Relaxed structures from a DFT study of interstitial C in GaAl7N8 (Cm)

They can include metastable forms and reference structures, such as a clean host or a free molecule. Learned potentials proposed many of the starting structures, and made any amorphous part.

A periodic cell (Al28CGa4N32, charge -2), relaxed in r2SCAN:
65
Lattice="-5.0094 -6.2314 -5.3961 5.0094 -6.2314 5.3961 -5.0098 -6.2314 5.3975" pbc="T T T"
Al -4.915 -7.777 -2.678
Al -2.206 -6.255 -1.867
Al -2.565 -9.41 -1.766
N -4.305 -6.219 -1.796
N -4.433 -9.344 -1.743
N -6.925 -12.453 0.039
N -1.983 -12.448 0.026
Ga -0.033 -12.435 0.001
N -6.985 -9.298 0.004
N -1.904 -9.329 0.015
Al 0 -9.299 0.01
Al -4.916 -6.218 -0.003
N -1.893 -3.11 0.019
Al -5.011 -12.461 0.128
Ga -5.033 -9.316 0.063
N -1.93 -6.21 0.07
Ga 0.053 -6.151 0.16
Al -7.53 -10.86 0.907
N 0.611 -10.85 0.885
Al -2.483 -7.767 0.928
Al -2.491 -4.656 0.926
N 0.558 -1.561 0.887
N -4.376 -10.89 0.958
Al -2.488 -10.882 0.953
N 0.615 -7.827 1.013
N -4.373 -7.735 0.955
N 0.64 -4.53 1.105
Al -5.209 -14.255 2.537
N -7.133 -14.239 2.584
N -1.822 -14.012 2.705
Al -5.055 -10.854 2.742
N -1.768 -10.862 2.683
Al 0.112 -10.895 2.699
N -7.001 -10.736 2.663
N -1.906 -7.78 2.735
Al -5.019 -7.726 2.716
N -1.923 -4.643 2.743
Al -0.017 -7.781 2.761
Al -0.035 -4.641 2.806
N -5.376 -12.643 3.094
N -4.431 -15.584 3.594
Al -2.52 -15.514 3.599
Al -2.366 -12.422 3.632
Al -2.542 -9.383 3.571
N 0.63 -9.322 3.578
Al 2.505 -9.282 3.618
N -4.436 -9.232 3.595
N -4.376 -6.201 3.58
Al -2.488 -6.215 3.624
Al 2.462 -6.22 3.63
N 0.559 -6.218 3.673
C -4.189 -12.165 3.875
Al -5 -9.358 5.399
N -1.975 -9.369 5.363
Ga -0.022 -9.386 5.358
N -1.792 -12.431 5.466
Al -2.588 -7.817 6.239
Al -2.505 -13.968 6.317
Al -2.496 -10.898 6.338
N 0.629 -10.918 6.346
N 0.638 -7.839 6.271
Al 2.527 -7.795 6.338
N -1.908 -13.958 8.123
N -1.891 -10.935 8.144
Al 0.002 -10.921 8.119

A periodic cell (Al56CGa8N64, charge -2), relaxed in r2SCAN:
129
Lattice="-10.0192 -6.2314 0.0014 10.0192 -6.2314 -0.0014 -0.0004 -6.2314 10.7936" pbc="T T T"
Ga 0.008 -12.461 0.007
Ga -4.993 -9.351 0.024
Al -4.982 -6.238 0.014
N -1.959 -6.226 0.002
N 3.098 -6.237 0.021
N 8.077 -6.232 0.006
N -1.876 -3.117 0.004
Al 0.019 -3.108 0.004
Al 5.012 -6.239 0.103
Al 2.44 -7.831 0.839
Al -2.49 -10.9 0.931
N 0.647 -10.87 0.915
Al 2.532 -10.912 0.903
Al -7.485 -7.785 0.913
Al -2.471 -7.795 0.924
N 0.565 -7.826 0.877
N 5.662 -7.839 0.864
Al 7.534 -7.799 0.917
N -4.373 -7.747 0.934
N -4.378 -4.716 0.935
Al -2.473 -4.664 0.923
Al 2.503 -4.65 0.911
N 5.654 -4.677 0.935
N 0.61 -4.636 0.908
N 0.644 -1.585 0.922
Al 4.837 -8.028 2.534
N 2.909 -8.026 2.57
N 3.129 -10.952 2.701
Al -5.041 -10.855 2.731
N -1.806 -10.87 2.674
Al 0.036 -10.9 2.698
Al -9.99 -7.786 2.705
N -1.851 -7.791 2.708
Al 0.079 -7.791 2.709
N 8.178 -7.792 2.684
N -6.893 -7.746 2.705
Al -4.993 -7.746 2.711
Al -4.99 -4.701 2.715
N -1.856 -4.657 2.711
Al 0.078 -4.68 2.721
N 3.021 -4.508 2.661
N 4.635 -6.402 3.043
Al 2.806 -6.267 3.505
N 0.617 -12.46 3.611
Al 2.511 -12.466 3.604
Al -2.387 -12.436 3.624
Al -2.511 -9.363 3.588
N 0.605 -9.378 3.6
Al 2.472 -9.425 3.61
N 5.61 -9.375 3.591
Al -7.507 -9.292 3.615
Al 7.521 -9.315 3.585
N -4.405 -9.236 3.603
N -4.344 -6.212 3.577
Al -2.44 -6.229 3.597
N 0.683 -6.238 3.586
N 0.623 -3.087 3.587
C 5.819 -5.965 3.856
Ga 0.002 -15.563 5.407
Al 0.06 -12.453 5.428
N 3.074 -12.457 5.405
Al -4.963 -9.353 5.4
N 3.127 -9.351 5.397
N -6.885 -9.334 5.412
N -1.951 -9.341 5.406
Ga -0.006 -9.349 5.416
Al 5.036 -9.32 5.401
N 8.066 -9.331 5.399
Ga -4.985 -6.223 5.406
N -1.863 -6.223 5.402
Al 0.071 -6.23 5.364
N 3.082 -6.23 5.433
Ga -4.954 -12.405 5.544
N -1.803 -12.441 5.461
Al -2.496 -13.99 6.299
N 0.656 -13.989 6.339
Al 2.545 -14.024 6.316
Al -7.489 -10.908 6.287
Al -2.486 -10.899 6.322
N 0.661 -10.922 6.342
Al 2.545 -10.892 6.317
N 5.64 -10.863 6.333
Al 7.536 -10.902 6.298
N -4.376 -7.797 6.341
Al -2.484 -7.775 6.304
N 0.632 -7.756 6.327
Al 2.533 -7.78 6.292
N 0.629 -4.696 6.32
N 5.642 -7.852 6.399
N -4.351 -10.78 6.46
Al -5.001 -14.031 8.134
N -1.881 -14.012 8.108
Al 0.015 -14.012 8.101
N 3.133 -14.022 8.111
Al 5.037 -14.014 8.12
N -6.904 -10.903 8.1
Al -5.005 -10.883 8.149
N -1.863 -10.903 8.121
Al 0.027 -10.903 8.107
N 3.135 -10.898 8.111
Al 5.037 -10.902 8.122
N 8.128 -10.909 8.1
N -1.884 -7.777 8.107
Al 0.017 -7.781 8.098
N 3.119 -7.793 8.104
Al 0.01 -4.679 8.089
Al -2.481 -15.573 8.997
N 0.595 -15.582 8.984
Al 2.497 -15.589 8.968
Al -7.484 -12.462 8.994
N -4.408 -12.459 9.015
Al -2.503 -12.456 8.995
N 0.65 -12.46 8.958
Al 2.548 -12.459 9.008
N 5.603 -12.457 9.038
Al 7.505 -12.459 9.008
N -4.358 -9.338 8.972
Al -2.468 -9.345 9.002
N 0.61 -9.339 8.996
Al 2.513 -9.339 8.991
N 5.648 -9.348 8.983
N 0.637 -6.227 8.961
N 3.059 -15.609 10.743
N -1.898 -15.583 10.791
Al -0.007 -15.592 10.784
N -6.89 -12.466 10.793
Ga -0.011 -12.45 10.785
Ga -5.005 -9.381 10.762
N 3.068 -9.333 10.777

A periodic cell (Al28CGa4N32, charge -2), relaxed in r2SCAN:
65
Lattice="-5.0094 -6.2314 -5.3961 5.0094 -6.2314 5.3961 -5.0098 -6.2314 5.3975" pbc="T T T"
Al -5.019 -7.774 -2.691
N -4.415 -9.364 -1.89
Al -2.519 -9.351 -1.882
N -4.28 -6.321 -1.769
Al -2.403 -6.265 -1.788
Al -2.364 -3.141 -1.785
N -1.914 -9.351 -0.123
Ga -5.088 -9.338 -0.06
N -7.028 -9.366 -0.035
Al -0.018 -9.397 -0.019
Ga -0.046 -6.285 0.041
Al -0.033 -3.116 0.043
N -1.98 -6.27 0.054
N -1.921 -3.135 0.06
Al -2.66 -10.929 0.627
N -4.571 -10.961 0.728
Al -7.46 -10.937 0.911
N 0.627 -10.903 0.922
Al -2.527 -7.877 0.912
N 0.571 -7.892 0.934
N -4.42 -7.796 0.905
Al -2.545 -4.697 0.903
N 0.592 -4.67 0.917
N 0.572 -1.574 0.934
C -2.651 -10.914 2.427
Al -5.033 -14.062 2.689
N -6.912 -14.044 2.662
N -1.907 -14.037 2.703
N -6.853 -10.94 2.699
Al -4.66 -10.935 2.677
Al -0.009 -7.866 2.705
Al -5.034 -7.798 2.688
N -1.905 -7.831 2.71
N -1.927 -4.696 2.695
Al -0.028 -4.7 2.683
Al 0.242 -10.931 2.773
N -1.427 -10.923 3.353
N 0.559 -6.272 3.546
Al 2.463 -6.287 3.507
N -4.406 -6.236 3.528
N -4.438 -15.632 3.566
Al -2.544 -15.595 3.565
N -4.484 -12.596 3.647
Al -2.536 -12.457 3.594
Al -2.566 -9.396 3.599
N 0.77 -9.314 3.59
Al -2.519 -6.267 3.57
N -4.534 -9.267 3.68
Ga -0.058 -9.373 5.342
Al -0.071 -6.291 5.339
N 3.035 -6.288 5.269
N -1.958 -12.55 5.45
Al -0.041 -12.489 5.357
N -1.962 -6.273 5.365
Ga 4.979 -6.237 5.375
N -2.017 -9.32 5.451
Al -2.555 -14.075 6.303
N 0.567 -10.96 6.289
Al -2.521 -10.94 6.262
Al -2.555 -7.784 6.306
N 0.584 -7.772 6.303
Al 2.478 -7.77 6.302
N -1.903 -14.046 8.055
N -1.933 -10.937 8.064
Al -0.036 -10.935 8.064

A periodic cell (Al56CGa8N64, charge -2), relaxed in r2SCAN:
129
Lattice="-10.0192 -6.2314 0.0014 10.0192 -6.2314 -0.0014 -0.0004 -6.2314 10.7936" pbc="T T T"
Ga -0.001 -12.447 -0.001
Al -4.971 -6.238 0.011
N -1.944 -6.248 0.011
Ga 0.013 -6.233 0.004
Ga -4.982 -3.107 0.011
N -1.885 -3.102 0.013
Al 0.027 -3.113 0.005
Al -2.623 -10.901 0.638
N 5.487 -4.704 0.743
N 0.653 -10.87 0.929
Al 2.547 -10.91 0.901
Al -2.473 -7.854 0.925
Al -7.505 -7.778 0.908
N -4.371 -7.767 0.923
N 0.624 -7.835 0.917
Al 2.513 -7.797 0.905
N 5.645 -7.741 0.919
Al 7.546 -7.735 0.919
N -4.364 -4.705 0.921
Al -2.465 -4.671 0.908
Al 2.582 -4.679 0.924
N 0.653 -4.642 0.915
N 0.625 -1.576 0.917
C -2.613 -10.891 2.435
Al -4.616 -10.904 2.69
N 3.152 -10.911 2.701
Al -9.967 -7.782 2.715
N -6.865 -7.789 2.677
Al -4.979 -7.791 2.712
N -1.845 -7.795 2.713
Al 0.051 -7.801 2.715
N 3.153 -7.783 2.675
Al 5.038 -7.784 2.708
N 8.172 -7.784 2.708
Al -4.966 -4.676 2.7
N -1.858 -4.667 2.7
Al 0.054 -4.671 2.698
N 3.205 -4.68 2.69
Al 0.253 -10.903 2.777
N -1.4 -10.894 3.376
N 0.746 -12.527 3.625
Al 2.59 -12.496 3.607
Al -2.491 -12.43 3.61
Al -7.407 -9.375 3.582
Al -2.517 -9.368 3.611
N 5.634 -9.359 3.591
N 0.779 -9.283 3.593
Al 2.619 -9.318 3.61
Al 7.545 -9.332 3.581
N -4.348 -6.219 3.556
Al -2.447 -6.24 3.587
N 0.644 -6.225 3.591
Al 2.579 -6.205 3.576
N 0.682 -3.122 3.553
N -4.473 -9.249 3.695
N 5.588 -6.328 3.661
Al -0.024 -12.452 5.358
N 3.105 -12.462 5.411
Ga -0.04 -9.357 5.352
Ga -9.992 -9.337 5.38
N -6.921 -9.346 5.426
Al -5.014 -9.333 5.434
N 3.158 -9.349 5.416
Al 5.053 -9.346 5.4
N 8.084 -9.347 5.386
Ga -4.972 -6.234 5.398
N -1.877 -6.229 5.394
Al 0.039 -6.238 5.385
N 3.039 -6.234 5.416
Ga 4.995 -6.245 5.432
N -1.922 -12.508 5.473
N -1.98 -9.303 5.47
Al -2.503 -14.03 6.315
N 0.621 -13.975 6.315
Al 2.508 -14.018 6.298
Al -7.509 -10.902 6.31
N -4.398 -10.872 6.342
Al -2.496 -10.911 6.301
N 0.618 -10.936 6.301
Al 2.513 -10.902 6.288
N 5.656 -10.873 6.317
Al 7.546 -10.907 6.277
N -4.391 -7.806 6.349
Al -2.503 -7.77 6.317
N 0.621 -7.767 6.316
Al 2.506 -7.799 6.298
N 5.63 -7.84 6.347
N 0.619 -4.703 6.318
N -1.883 -14.015 8.091
Al 0.009 -14.021 8.086
N 3.11 -14.028 8.097
Al -10.007 -10.907 8.092
N -6.892 -10.903 8.106
Al -4.99 -10.904 8.11
N -1.897 -10.91 8.115
Al -0.003 -10.907 8.078
N 3.109 -10.902 8.09
Al 5.014 -10.903 8.085
N 8.13 -10.909 8.068
Al -5.012 -7.794 8.098
N -1.883 -7.789 8.091
Al 0.01 -7.786 8.087
N 3.112 -7.793 8.097
Al 5.011 -7.792 8.097
Al -2.486 -15.564 8.938
N 0.618 -12.462 8.946
Al 7.505 -12.479 8.93
N 5.636 -9.341 8.927
N 0.613 -15.583 8.986
Al 2.509 -15.582 8.99
Al -7.485 -12.463 8.996
N -4.405 -12.469 9.001
Al -2.495 -12.471 8.998
Al 2.507 -12.466 8.982
N 5.6 -12.473 8.961
N -4.372 -9.343 8.965
Al -2.469 -9.341 9.001
N 0.587 -9.349 8.983
Al 2.485 -9.347 8.979
N 0.644 -6.228 8.951
N -1.875 -15.557 10.686
N 8.086 -12.487 10.68
Al 0.008 -15.59 10.79
N 3.079 -15.583 10.787
N -6.883 -12.462 10.793
N 3.076 -12.492 10.77
Al 4.97 -12.488 10.751
N 3.02 -9.324 10.769
Ga 4.964 -9.316 10.755

A periodic cell (Al28CGa4N32, charge -2), relaxed in r2SCAN:
65
Lattice="-5.0094 -6.2314 -5.3961 5.0094 -6.2314 5.3961 -5.0098 -6.2314 5.3975" pbc="T T T"
Al -4.992 -7.754 -2.698
N -4.376 -9.341 -1.865
Al -2.476 -9.342 -1.871
Al -2.508 -6.196 -1.855
N -4.41 -6.187 -1.813
Al -2.364 -3.093 -1.788
N -1.907 -9.329 -0.052
N -1.982 -6.215 -0.081
Al -5.01 -12.478 0.03
N -1.917 -12.432 -0.001
N -6.901 -12.293 0.015
N -6.947 -9.305 -0.011
Ga -5.001 -9.332 -0.019
Ga -0.055 -6.289 -0.031
N -1.772 -3.096 0.01
Al -2.521 -7.754 0.813
N -4.367 -10.916 0.894
Al -2.484 -10.881 0.883
Al -7.514 -10.826 0.907
N 0.615 -10.821 0.907
N 0.63 -7.838 0.9
N -4.401 -7.727 0.87
Al -2.404 -4.646 0.895
N 0.603 -1.469 0.943
N 0.434 -4.829 1.03
N -1.885 -7.701 2.525
N -6.886 -13.987 2.682
Al -4.975 -13.994 2.661
N -1.866 -13.992 2.737
N -6.866 -10.888 2.677
Al -4.978 -10.878 2.672
N -1.875 -10.87 2.67
Al 0.028 -10.843 2.7
Al 0 -7.802 2.697
Al -4.992 -7.742 2.66
N -1.929 -4.64 2.735
Al -0.059 -4.7 2.766
N -4.437 -9.296 3.477
Al -2.51 -9.27 3.512
N 0.785 -9.324 3.489
N -4.359 -6.212 3.544
N -4.417 -15.554 3.581
Al -2.512 -15.547 3.594
N -4.367 -12.436 3.552
Al -2.471 -12.407 3.611
N 0.592 -6.251 3.633
Al -2.461 -6.247 3.607
Al 2.499 -6.247 3.633
C -1.635 -8.841 5.09
Ga -4.992 -18.645 5.377
Al -5.014 -15.561 5.375
N -1.883 -12.5 5.412
Al 0.019 -12.411 5.386
Al -4.673 -9.387 5.425
Ga 0.139 -9.295 5.366
N -2.787 -9.668 5.551
Al -2.493 -14.028 6.302
N 0.691 -10.923 6.312
Al 2.628 -7.778 6.311
Al -2.496 -7.695 6.267
N 0.77 -7.693 6.349
Al -2.668 -11.139 6.438
N -1.871 -13.975 8.082
N -1.874 -10.952 8.134
Al 0.035 -10.894 8.068

A periodic cell (Al56CGa8N64, charge -2), relaxed in r2SCAN:
129
Lattice="-10.0192 -6.2314 0.0014 10.0192 -6.2314 -0.0014 -0.0004 -6.2314 10.7936" pbc="T T T"
Ga -0.002 -12.458 0.001
Al 0.01 -9.342 0.007
N 3.066 -9.344 0.004
N -6.92 -6.232 0.005
Al -5.015 -6.232 0.009
Al -2.493 -10.9 0.907
N 0.624 -10.872 0.92
Al 2.515 -10.904 0.911
Al -7.513 -7.788 0.91
Al -2.515 -7.771 0.851
N 0.637 -7.818 0.914
Al 2.521 -7.783 0.91
N 5.648 -7.756 0.912
Al 7.543 -7.789 0.901
N -4.408 -7.75 0.895
N -4.378 -4.704 0.911
Al -2.481 -4.668 0.899
Al 2.512 -4.677 0.904
N 5.631 -4.712 0.908
N 0.62 -4.639 0.916
N 0.614 -1.592 0.919
N -1.894 -7.726 2.555
Al -5.003 -10.896 2.693
N -1.878 -10.896 2.68
Al 0.019 -10.871 2.717
N 3.164 -10.919 2.687
Al -9.995 -7.787 2.711
N -6.912 -7.769 2.692
Al -5.009 -7.769 2.682
Al -0.016 -7.813 2.705
N 3.167 -7.771 2.685
Al 5.054 -7.775 2.692
N 8.14 -7.776 2.7
Al -4.963 -4.678 2.696
N -1.88 -4.651 2.687
Al 0.018 -4.671 2.705
N 3.113 -4.689 2.688
N -4.455 -9.32 3.488
Al -2.523 -9.297 3.533
N 0.757 -9.34 3.49
N 0.605 -12.451 3.598
Al 2.51 -12.451 3.59
Al -2.464 -12.424 3.621
Al -7.43 -9.347 3.624
Al 2.594 -9.342 3.568
N 5.631 -9.341 3.591
Al 7.541 -9.34 3.59
Al -2.441 -6.253 3.606
N -4.354 -6.226 3.55
N 0.591 -6.241 3.59
Al 2.489 -6.242 3.578
N 5.659 -6.223 3.557
N 0.665 -3.113 3.559
C -1.64 -8.865 5.106
N -1.867 -12.528 5.422
Al 0.034 -12.459 5.412
N 3.07 -12.456 5.38
Ga 5.021 -12.443 5.381
Ga -9.975 -9.354 5.401
N -6.82 -9.359 5.404
Al -4.687 -9.409 5.427
N 3.147 -9.351 5.39
Al 5.04 -9.358 5.394
Ga 0.122 -9.331 5.379
N 8.101 -9.327 5.386
N 3.045 -6.256 5.36
Ga 4.967 -6.306 5.372
Al 0.013 -6.242 5.411
N -1.879 -6.081 5.405
N -2.813 -9.687 5.546
Al -2.478 -14.053 6.304
N 0.665 -13.993 6.322
Al 2.58 -14.048 6.285
N 0.675 -10.956 6.334
Al -7.435 -10.9 6.295
Al 2.544 -10.908 6.298
N 5.64 -10.853 6.324
Al 7.533 -10.856 6.306
N 5.648 -7.861 6.325
Al 2.554 -7.788 6.305
N -4.416 -7.725 6.344
Al -2.498 -7.713 6.276
N 0.668 -4.702 6.321
Al -2.67 -11.155 6.434
N -4.584 -11.081 6.437
N 0.726 -7.709 6.355
Al -4.984 -14.031 8.105
N -1.883 -14.027 8.102
Al 0.028 -14.018 8.09
N 3.12 -14.027 8.11
N -1.884 -10.958 8.131
Al -9.988 -10.911 8.089
N -6.956 -10.909 8.145
Al 0.008 -10.914 8.08
N 3.138 -10.901 8.1
Al 5.034 -10.907 8.094
N 8.142 -10.903 8.1
Al -4.999 -7.785 8.089
N -1.893 -7.781 8.099
Al 0.004 -7.796 8.065
N 3.145 -7.797 8.109
Al -5.076 -10.943 8.164
N -4.392 -9.361 8.947
Al -2.49 -9.357 8.949
Al -2.469 -15.59 8.995
N 0.593 -15.575 9
Al 2.49 -15.572 9.001
Al -7.519 -12.48 9
N -4.412 -12.488 9.03
Al -2.508 -12.482 9.011
N 0.643 -12.463 8.956
Al 2.534 -12.463 8.987
N 5.616 -12.461 9
Al 7.523 -12.467 8.983
N 0.598 -9.353 8.985
N 5.655 -9.357 8.96
Al 2.503 -9.35 8.981
N 0.615 -6.246 8.963
N -1.898 -15.579 10.784
Ga 0.006 -12.469 10.79
N 3.119 -12.462 10.791
Al 5.028 -12.463 10.788
N 8.068 -12.457 10.787
N -1.942 -12.448 10.77
Ga 5.009 -9.35 10.79
Ga -4.998 -9.343 10.788
N -1.9 -9.343 10.775
Al 0.004 -9.348 10.782
N 3.053 -9.347 10.786

A periodic cell (Al56CGa8N64, charge -1, atomic moments summing to 0.7 μB), relaxed in r2SCAN:
129
Lattice="-10.0192 -6.2314 0.0014 10.0192 -6.2314 -0.0014 -0.0004 -6.2314 10.7936" pbc="T T T"
N -1.881 -9.356 0.004
Al 0.031 -9.351 0.002
N 3.088 -9.347 0.001
Ga -10.001 -6.225 0.005
N -6.877 -6.238 0.01
Al -4.94 -6.215 0.018
N 8.08 -6.218 -0.001
Ga -4.952 -3.138 0.02
C -0.013 -4.691 0.78
Al -2.472 -10.899 0.906
N 0.645 -10.873 0.92
Al 2.546 -10.91 0.905
Al -7.488 -7.812 0.9
N -4.388 -7.768 0.945
Al -2.506 -7.808 0.917
N 0.634 -7.819 0.895
Al 2.531 -7.766 0.892
N 5.636 -7.751 0.942
Al 7.512 -7.771 0.916
N -4.297 -4.705 0.934
Al -2.235 -4.665 0.944
N 5.646 -4.709 0.925
N 0.628 -1.598 0.902
Al 2.885 -4.701 0.97
N 1.195 -4.691 1.467
N -1.871 -10.898 2.703
Al 0.034 -10.898 2.696
N 3.145 -10.909 2.698
N -6.904 -7.807 2.702
Al -5.004 -7.803 2.713
N -1.873 -7.78 2.702
Al 0.03 -7.759 2.688
N 3.118 -7.764 2.697
Al 5.018 -7.772 2.709
N 8.147 -7.801 2.702
Al -4.95 -4.675 2.691
Al 0.027 -1.579 2.697
Al -4.868 -10.907 2.763
Al -0.058 -4.656 2.795
N 3.324 -4.68 2.816
N -1.975 -4.665 2.85
N 0.647 -9.338 3.545
Al -2.43 -12.474 3.607
N 0.612 -12.46 3.586
Al 2.521 -12.468 3.583
Al -7.492 -9.384 3.59
N -4.343 -9.324 3.621
Al -2.458 -9.33 3.602
Al 2.548 -9.339 3.585
N 5.587 -9.327 3.611
Al 7.485 -9.328 3.631
N -4.399 -6.251 3.575
N 5.712 -6.256 3.583
Al -2.507 -6.244 3.634
Al 2.5 -6.196 3.584
N 0.622 -3.09 3.622
N 0.588 -6.245 3.653
Ga -0.009 -15.57 5.419
Ga -5.003 -12.461 5.392
N -1.869 -12.463 5.409
Al 0.036 -12.464 5.394
N 3.058 -12.464 5.394
N -6.894 -9.348 5.405
Al -4.989 -9.348 5.398
N -1.925 -9.345 5.403
Ga 0.027 -9.34 5.387
N 3.113 -9.346 5.399
Al 5.016 -9.343 5.402
N 8.057 -9.333 5.426
Ga -5.01 -6.234 5.403
N -1.903 -6.24 5.43
Al 0.003 -6.236 5.417
N 3.067 -6.233 5.4
Al -2.496 -14.009 6.311
N 0.635 -13.991 6.311
Al 2.522 -14.031 6.298
Al -7.504 -10.902 6.301
N -4.375 -10.873 6.318
Al -2.478 -10.908 6.301
N 0.629 -10.932 6.313
Al 2.519 -10.901 6.301
N 5.632 -10.872 6.318
Al 7.526 -10.907 6.309
N -4.383 -7.825 6.323
Al -2.492 -7.79 6.309
N 0.633 -7.754 6.318
Al 2.521 -7.789 6.302
N 5.63 -7.817 6.323
N 0.621 -4.705 6.33
N -1.88 -14.017 8.09
Al 0.022 -14.036 8.067
N 3.132 -14.027 8.089
Al -9.993 -10.908 8.105
N -6.907 -10.905 8.096
Al -5.014 -10.904 8.088
N -1.89 -10.909 8.098
Al 0.016 -10.907 8.102
N 3.136 -10.902 8.091
Al 5.035 -10.904 8.095
N 8.147 -10.907 8.1
Al -4.999 -7.791 8.094
N -1.88 -7.784 8.088
Al 0.021 -7.777 8.077
N 3.123 -7.8 8.098
Al 5.015 -7.793 8.094
N 0.669 -12.496 8.873
N -4.402 -9.35 8.94
N 0.619 -9.322 8.949
N 5.671 -9.346 8.941
Al -2.456 -15.575 8.991
N 0.613 -15.581 8.992
Al 2.526 -15.577 8.995
Al -7.471 -12.468 9.004
N -4.435 -12.463 8.975
Al -2.542 -12.469 8.966
Al 2.551 -12.465 8.986
N 5.645 -12.464 8.975
Al 7.542 -12.464 8.984
Al 2.515 -9.355 8.995
Al -2.52 -9.338 8.966
N 0.644 -6.232 8.96
Ga -0.096 -12.568 10.638
N -2.055 -12.541 10.739
N -1.994 -9.253 10.733
Al -0.107 -9.252 10.685
Ga -4.952 -15.558 10.775
N 3.205 -12.489 10.757
Al 5.085 -12.488 10.773
N 3.128 -9.349 10.773

A periodic cell (Al28CGa4N32, charge -1, atomic moments summing to 0.6 μB), relaxed in r2SCAN:
65
Lattice="-5.0094 -6.2314 -5.3961 5.0094 -6.2314 5.3961 -5.0098 -6.2314 5.3975" pbc="T T T"
Al -5.028 -7.787 -2.715
N -4.415 -9.349 -1.859
Al -2.538 -9.278 -1.924
Al -7.513 -9.352 -1.791
Al -2.529 -6.259 -1.799
N -4.438 -6.249 -1.797
N -1.723 -8.446 -0.467
Ga -0.05 -12.43 0
C -1.812 -9.77 0.024
N -6.95 -9.354 0.009
Ga -4.979 -9.378 0.003
Ga -0.07 -6.28 0.008
N -1.998 -6.028 0.007
N -1.928 -3.086 -0.007
Al -0.027 -3.128 -0.015
Al -7.463 -10.937 0.914
N 0.704 -10.928 0.948
N -4.426 -7.754 0.922
N 0.644 -7.834 0.943
Al -2.562 -7.591 0.885
N 0.592 -4.652 0.907
Al -2.555 -4.575 0.919
N 0.565 -1.596 0.889
Al -2.629 -11.086 0.981
N -4.51 -11.011 0.956
N -6.956 -13.958 2.518
Al -5.073 -14.047 2.719
N -1.914 -14.037 2.703
N -1.927 -10.968 2.736
N -6.932 -10.909 2.724
Al -5.062 -10.939 2.736
Al -0.01 -10.926 2.677
Al -5.036 -7.794 2.706
N -1.925 -7.783 2.656
Al -0.012 -7.802 2.683
N -1.911 -4.655 2.692
Al -0.015 -4.683 2.684
Al -2.537 -9.367 3.531
N -4.418 -6.23 3.546
N -4.381 -15.6 3.566
N -4.421 -12.494 3.575
Al -2.526 -12.507 3.626
N -4.441 -9.361 3.577
N 0.585 -9.358 3.553
Al 2.487 -9.351 3.596
Al -2.519 -6.214 3.562
N 0.572 -6.238 3.589
Al 2.477 -6.213 3.599
N -2.005 -9.356 5.338
N -1.924 -6.24 5.327
Al -4.943 -15.617 5.389
N -1.918 -12.477 5.406
Al -0.022 -12.456 5.39
Ga -0.058 -9.35 5.386
Al -0.041 -6.28 5.384
N 3.011 -6.322 5.399
Al -2.563 -7.772 6.196
Al -2.495 -14.028 6.318
Al -2.535 -10.915 6.269
N 0.564 -10.925 6.32
N 0.581 -7.785 6.322
Al 2.468 -7.827 6.313
N -1.913 -14.016 8.112
N -1.933 -10.894 8.058
Al -0.036 -10.896 8.104

A periodic cell (Al28CGa4N32, charge +1, atomic moments summing to 0.6 μB), relaxed in r2SCAN:
65
Lattice="-5.0094 -6.2314 -5.3961 5.0094 -6.2314 5.3961 -5.0098 -6.2314 5.3975" pbc="T T T"
Al -4.981 -7.812 -2.669
N -4.315 -9.341 -1.811
Al -2.498 -6.253 -1.845
N -4.396 -6.235 -1.796
Al -2.469 -3.089 -1.839
Al -2.41 -9.331 -1.75
N -1.922 -6.267 -0.059
N -1.861 -3.075 -0.051
Al -4.971 -12.464 0.026
Ga -4.99 -9.347 0.011
Al -4.977 -6.249 0.005
N -6.884 -12.502 0.096
N -1.943 -12.461 0.056
Ga -0.016 -12.467 0.072
N -6.945 -9.302 0.092
N -1.898 -9.344 0.062
Al -0.016 -9.332 0.07
Al -2.533 -4.663 0.612
N 0.768 -4.639 0.837
Al -7.487 -10.904 0.934
N -4.391 -10.932 0.935
Al -2.502 -10.899 0.935
N 0.641 -10.868 0.936
N -4.369 -7.754 0.936
Al -2.487 -7.776 0.927
N 0.628 -7.796 0.948
N 0.632 -1.607 0.947
C -1.529 -4.705 2.311
N -6.885 -14.03 2.717
Al -5.01 -13.99 2.704
N -1.882 -14.044 2.735
N -6.887 -10.906 2.723
Al -4.986 -10.905 2.712
N -1.864 -10.898 2.712
Al 0.031 -10.901 2.715
Al -5.003 -7.811 2.7
N -1.88 -7.768 2.735
Al 0.03 -7.77 2.727
Al 0.427 -4.691 2.655
N -2.356 -4.658 3.247
N -4.348 -12.459 3.554
Al -2.457 -12.439 3.601
Al -2.483 -9.366 3.596
N -4.38 -9.347 3.589
N 0.649 -9.34 3.562
N -4.447 -6.279 3.617
N 0.675 -6.25 3.634
Al 2.583 -6.249 3.645
N -4.494 -15.521 3.657
Al -2.65 -15.355 3.803
Al -2.609 -6.443 3.812
Ga -4.969 -12.451 5.389
N -1.855 -12.474 5.395
Al -4.952 -9.35 5.387
N -1.908 -9.328 5.39
Ga 0.023 -9.321 5.395
Al -2.384 -10.905 6.27
N 0.637 -10.933 6.322
N 0.644 -7.763 6.338
Al 2.526 -7.802 6.325
Al -2.486 -13.971 6.357
Al -2.484 -7.825 6.359
N -1.871 -14.002 8.112
N -1.88 -10.908 8.115
Al 0.064 -10.904 8.136
